Relaxed structures from a DFT study of these cases:
- a (111) superlattice of rock-salt MgO and BeO; 3 and 1 cation planes in turn, stress-free
- wurtzite BeO; stress-free

They can include metastable forms, forms that only their symmetry keeps from distorting, and reference structures, such as a clean host or a free molecule. Many lattices were held, and may come from another functional. Learned potentials proposed many of the starting structures, and made any amorphous part.

A crystal, started in the rock salt structure (BeMg3O4), relaxed in PBEsol with the lattice free:
{"group": "C2/m", "cell": {"a": 10.164, "b": 6.073, "c": 9.753, "beta": 104.4}, "sites": [["Be", "4g", 0, 0.3271, 0], ["Be", "4i", 0.1399, 0, 0.9757], ["Mg", "4h", 0, 0.2503, 0.5], ["Mg", "4i", 0.0156, 0.5, 0.2501], ["Mg", "4i", 0.0333, 0, 0.2508], ["Mg", "4i", 0.2483, 0.5, 0.4995], ["Mg", "8j", 0.2321, 0.2444, 0.7668], ["O", "4i", 0.114, 0.5, 0.629], ["O", "4i", 0.1168, 0.5, 0.1036], ["O", "4i", 0.1175, 0, 0.6335], ["O", "4i", 0.1716, 0, 0.1339], ["O", "8j", 0.0846, 0.2163, 0.8881], ["O", "8j", 0.1359, 0.2522, 0.3738]]}

A crystal, started in the rock salt structure (BeMg3O4), relaxed in r2SCAN+rVV10 with the lattice free:
{"group": "C2/m", "cell": {"a": 10.104, "b": 6.037, "c": 9.71, "beta": 104.45}, "sites": [["Be", "4g", 0, 0.3267, 0], ["Be", "4i", 0.1411, 0, 0.9757], ["Mg", "4h", 0, 0.2502, 0.5], ["Mg", "4i", 0.0153, 0.5, 0.25], ["Mg", "4i", 0.033, 0, 0.251], ["Mg", "4i", 0.2484, 0.5, 0.4995], ["Mg", "8j", 0.2322, 0.2445, 0.7663], ["O", "4i", 0.1141, 0.5, 0.6288], ["O", "4i", 0.1173, 0, 0.633], ["O", "4i", 0.1176, 0.5, 0.1044], ["O", "4i", 0.1712, 0, 0.1335], ["O", "8j", 0.085, 0.2166, 0.8878], ["O", "8j", 0.1358, 0.2521, 0.3737]]}

A crystal, started in the rock salt structure (BeMg3O4), relaxed in LDA with the lattice free:
{"group": "C2/m", "cell": {"a": 10.033, "b": 5.993, "c": 9.657, "beta": 104.57}, "sites": [["Be", "4g", 0, 0.3261, 0], ["Be", "4i", 0.1423, 0, 0.975], ["Mg", "4h", 0, 0.2504, 0.5], ["Mg", "4i", 0.0145, 0.5, 0.2493], ["Mg", "4i", 0.0328, 0, 0.2512], ["Mg", "4i", 0.2484, 0.5, 0.4995], ["Mg", "8j", 0.2326, 0.2442, 0.7662], ["O", "4i", 0.1146, 0.5, 0.6289], ["O", "4i", 0.1174, 0, 0.633], ["O", "4i", 0.1179, 0.5, 0.1039], ["O", "4i", 0.1702, 0, 0.1333], ["O", "8j", 0.0853, 0.2176, 0.8874], ["O", "8j", 0.1358, 0.2524, 0.3737]]}
